Relaxed crystal structures

RbTm5S8 (C2/m), relaxed in r2SCAN+rVV10:
{"group": "C2/m", "cell": {"a": 19.926, "b": 3.901, "c": 9.402, "beta": 104.09}, "sites": [["Rb", "2a", 0, 0, 0], ["Tm", "2d", 0, 0.5, 0.5], ["Tm", "4i", 0.1556, 0, 0.4467], ["Tm", "4i", 0.2017, 0, 0.8411], ["S", "4i", 0.0783, 0, 0.6461], ["S", "4i", 0.2719, 0, 0.355], ["S", "4i", 0.3305, 0, 0.003], ["S", "4i", 0.4193, 0, 0.6933]]}

RbCuSiS3 (C2/c), relaxed in r2SCAN+rVV10:
{"group": "C2/c", "cell": {"a": 10.363, "b": 10.363, "c": 20.03, "beta": 97.44}, "sites": [["Rb", "8f", 0.9193, 0.1897, 0.4187], ["Rb", "8f", 0.6648, 0.9354, 0.418], ["Cu", "4e", 0, 0.0548, 0.25], ["Cu", "4e", 0, 0.5703, 0.25], ["Cu", "8f", 0.2422, 0.8126, 0.2498], ["Si", "8f", 0.0305, 0.8126, 0.3712], ["Si", "8f", 0.2793, 0.0624, 0.3673], ["S", "8f", 0.8935, 0.9371, 0.3213], ["S", "8f", 0.1424, 0.6882, 0.3212], ["S", "8f", 0.1429, 0.1857, 0.3148], ["S", "8f", 0.3894, 0.9392, 0.3147], ["S", "8f", 0.1741, 0.9395, 0.4371], ["S", "8f", 0.9197, 0.6853, 0.4368]]}

RbSm2CuS4 (Cmcm), relaxed in r2SCAN+rVV10:
{"group": "Cmcm", "cell": {"a": 4.02, "b": 13.855, "c": 13.851}, "sites": [["Rb", "4c", 0, 0.1061, 0.25], ["Sm", "8f", 0, 0.3654, 0.0615], ["Cu", "4c", 0, 0.8352, 0.25], ["S", "8f", 0, 0.2615, 0.6125], ["S", "4c", 0, 0.4249, 0.25], ["S", "4a", 0, 0, 0]]}

RbTm5TeS7 (Cm), relaxed in r2SCAN+rVV10:
{"group": "Cm", "cell": {"a": 19.965, "b": 3.938, "c": 9.649, "beta": 105.08}, "sites": [["Rb", "2a", 0.012, 0, 0], ["Tm", "2a", 0.497, 0, 0.5045], ["Tm", "2a", 0.1527, 0, 0.457], ["Tm", "2a", 0.8437, 0, 0.5672], ["Tm", "2a", 0.199, 0, 0.8425], ["Tm", "2a", 0.792, 0, 0.1805], ["S", "2a", 0.0763, 0, 0.6494], ["S", "2a", 0.9169, 0, 0.3713], ["S", "2a", 0.2682, 0, 0.3667], ["S", "2a", 0.7258, 0, 0.6517], ["Te", "2a", 0.346, 0, 1.0103], ["S", "2a", 0.6675, 0, 0.9958], ["S", "2a", 0.4202, 0, 0.6968], ["S", "2a", 0.5782, 0, 0.318]]}

Rb3Li3Zn3TeS5 (Imm2), relaxed in r2SCAN+rVV10:
{"group": "Imm2", "cell": {"a": 12.188, "b": 4.019, "c": 13.775}, "sites": [["Rb", "2a", 0, 0, 0], ["Rb", "4c", 0.3236, 0, 0.0131], ["Li", "2b", 0, 0.5, 0.2382], ["Li", "4c", 0.1637, 0, 0.7548], ["Zn", "4c", 0.1751, 0, 0.2524], ["Zn", "2b", 0, 0.5, 0.7535], ["Te", "2a", 0, 0, 0.3661], ["S", "4c", 0.3367, 0, 0.3495], ["S", "4c", 0.3293, 0, 0.6554], ["S", "2a", 0, 0, 0.6591]]}

Rb3Li2CuZn3TeS5 (Imm2), relaxed in r2SCAN+rVV10:
{"group": "Imm2", "cell": {"a": 12.056, "b": 3.997, "c": 13.812}, "sites": [["Rb", "2a", 0, 0, 0], ["Rb", "4c", 0.3204, 0, 0.0106], ["Cu", "2b", 0, 0.5, 0.2412], ["Li", "4c", 0.1657, 0, 0.7511], ["Zn", "4c", 0.1704, 0, 0.2488], ["Zn", "2b", 0, 0.5, 0.7505], ["Te", "2a", 0, 0, 0.3684], ["S", "4c", 0.3345, 0, 0.3454], ["S", "4c", 0.3346, 0, 0.6513], ["S", "2a", 0, 0, 0.6555]]}

Rb3Li2CuMg2ZnTeS5 (Imm2), relaxed in r2SCAN+rVV10:
{"group": "Imm2", "cell": {"a": 12.329, "b": 4.082, "c": 13.883}, "sites": [["Rb", "2a", 0, 0, 0], ["Rb", "4c", 0.32, 0, 0.0135], ["Cu", "2b", 0, 0.5, 0.2481], ["Li", "4c", 0.1603, 0, 0.7545], ["Mg", "4c", 0.1713, 0, 0.251], ["Zn", "2b", 0, 0.5, 0.7524], ["Te", "2a", 0, 0, 0.3743], ["S", "4c", 0.3393, 0, 0.3468], ["S", "4c", 0.3365, 0, 0.6542], ["S", "2a", 0, 0, 0.659]]}

Rb5Li4CuMg2Zn3TeS9 (Imm2), relaxed in r2SCAN+rVV10:
{"group": "Imm2", "cell": {"a": 20.244, "b": 4.039, "c": 13.716}, "sites": [["Rb", "2a", 0, 0, 0], ["Rb", "4c", 0.1994, 0, -0.0026], ["Rb", "4c", 0.3926, 0, 0.0159], ["Cu", "2b", 0, 0.5, 0.2421], ["Li", "4c", 0.2956, 0, 0.7519], ["Li", "4c", 0.0989, 0, 0.7548], ["Mg", "4c", 0.1042, 0, 0.2466], ["Zn", "4c", 0.3027, 0, 0.253], ["Zn", "2b", 0, 0.5, 0.754], ["Te", "2a", 0, 0, 0.3711], ["S", "4c", 0.2052, 0, 0.3471], ["S", "4c", 0.4008, 0, 0.3492], ["S", "4c", 0.3996, 0, 0.648], ["S", "4c", 0.1985, 0, 0.6569], ["S", "2a", 0, 0, 0.6602]]}

Rb5Li4CuMg2Zn3TeS9 (P1), relaxed in r2SCAN+rVV10:
{"group": "P1", "cell": {"a": 9.056, "b": 9.057, "c": 9.369, "alpha": 61.29, "beta": 61.3, "gamma": 90.48}, "sites": [["Rb", "1a", 0.06, 0.85, 0.51], ["Rb", "1a", 0.6437, 0.0611, 0.5044], ["Rb", "1a", 0.4338, 0.6408, 0.5135], ["Rb", "1a", 0.8542, 0.4352, 0.5061], ["Rb", "1a", 0.2488, 0.2476, 0.5089], ["Cu", "1a", 0.1055, 0.2156, -0.0122], ["Li", "1a", 0.5012, 0.0001, 0.0011], ["Li", "1a", 0.9097, 0.8004, -0.0109], ["Li", "1a", 0.298, 0.5998, 0.0021], ["Li", "1a", 0.7052, 0.3992, -0.0013], ["Zn", "1a", 0.2096, 0.8966, -0.0037], ["Zn", "1a", 0.8002, 0.1082, -0.0045], ["Zn", "1a", 0.002, 0.4977, 0.0018], ["Mg", "1a", 0.6031, 0.6998, 0.0006], ["Mg", "1a", 0.3963, 0.2982, 0.002], ["Te", "1a", 0.8874, 0.8863, 0.2332], ["S", "1a", 0.3039, 0.7041, 0.1942], ["S", "1a", 0.7125, 0.5009, 0.1905], ["S", "1a", 0.0975, 0.304, 0.1972], ["S", "1a", 0.5068, 0.1031, 0.1924], ["S", "1a", 0.3931, 0.194, 0.8034], ["S", "1a", 0.8029, 1.0043, 0.8049], ["S", "1a", 0.201, 0.7947, 0.8058], ["S", "1a", 0.5974, 0.5957, 0.8074], ["S", "1a", 1.002, 0.4017, 0.8005]]}
